Relaxed crystal structures

Ti6CP2 (C2/m), relaxed in r2SCAN:
{"group": "C2/m", "cell": {"a": 9.884, "b": 3.282, "c": 7.811, "beta": 90.69}, "sites": [["Ti", "4i", 0.0587, 0, 0.2587], ["Ti", "4i", 0.3609, 0, 0.4533], ["Ti", "4i", 0.3651, 0, 0.0476], ["C", "2a", 0, 0, 0], ["P", "4i", 0.2444, 0, 0.7479]]}

HeTi8C4 (R-3m), relaxed in r2SCAN:
{"group": "R-3m", "cell": {"a": 6.157, "c": 15.011}, "sites": [["He", "3a", 0, 0, 0], ["C", "3b", 0, 0, 0.5], ["C", "9e", 0.5, 0, 0], ["Ti", "6c", 0, 0, 0.2552], ["Ti", "18h", 0.1798, 0.8202, 0.0831]]}

MgTi3C2 (P63/mmc), relaxed in r2SCAN:
{"group": "P6_3/mmc", "cell": {"a": 3.094, "c": 19.872}, "sites": [["Ti", "2a", 0, 0, 0], ["Ti", "4f", "1/3", "2/3", 0.1179], ["Mg", "2b", 0, 0, 0.25], ["C", "4f", "1/3", "2/3", 0.5654]]}

HeMg12 (P-31m), relaxed in r2SCAN:
{"group": "P-31m", "cell": {"a": 5.635, "c": 10.411}, "sites": [["He", "1a", 0, 0, 0], ["Mg", "6k", 0.3644, 0, 0.134], ["Mg", "6k", 0.67, 0, 0.3774]]}

Ti2CP2 (R-3m), relaxed in r2SCAN:
{"group": "R-3m", "cell": {"a": 3.214, "c": 22.929}, "sites": [["C", "3a", 0, 0, 0], ["Ti", "6c", 0, 0, 0.2825], ["P", "6c", 0, 0, 0.4548]]}

Ti4Sn2C3 (R-3m), relaxed in r2SCAN:
{"group": "R-3m", "cell": {"a": 3.134, "c": 44.215}, "sites": [["C", "3a", 0, 0, 0], ["C", "6c", 0, 0, 0.2762], ["Ti", "6c", 0, 0, 0.3602], ["Ti", "6c", 0, 0, 0.0807], ["Sn", "6c", 0, 0, 0.4664]]}

Ti4Sn2C3 (P-3m1), relaxed in r2SCAN:
{"group": "P-3m1", "cell": {"a": 3.156, "c": 14.324}, "sites": [["C", "1a", 0, 0, 0], ["Ti", "2d", "1/3", "2/3", 0.0822], ["C", "2d", "2/3", "1/3", 0.1759], ["Ti", "2c", 0, 0, 0.2477], ["Sn", "2d", "1/3", "2/3", 0.4083]]}

Ti4Ga2C3 (R-3m), relaxed in r2SCAN:
{"group": "R-3m", "cell": {"a": 3.075, "c": 42.149}, "sites": [["C", "3a", 0, 0, 0], ["C", "6c", 0, 0, 0.2729], ["Ti", "6c", 0, 0, 0.3618], ["Ti", "6c", 0, 0, 0.0854], ["Ga", "6c", 0, 0, 0.4707]]}

Ti2Ga2C (R-3m), relaxed in r2SCAN:
{"group": "R-3m", "cell": {"a": 3.07, "c": 27.243}, "sites": [["Ti", "6c", 0, 0, 0.2917], ["Ga", "6c", 0, 0, 0.4549], ["C", "3a", 0, 0, 0]]}

Ti4Ga2C3 (R-3m), relaxed in PBEsol:
{"group": "R-3m", "cell": {"a": 3.051, "c": 41.903}, "sites": [["C", "3a", 0, 0, 0], ["C", "6c", 0, 0, 0.2732], ["Ti", "6c", 0, 0, 0.3617], ["Ti", "6c", 0, 0, 0.0853], ["Ga", "6c", 0, 0, 0.4705]]}
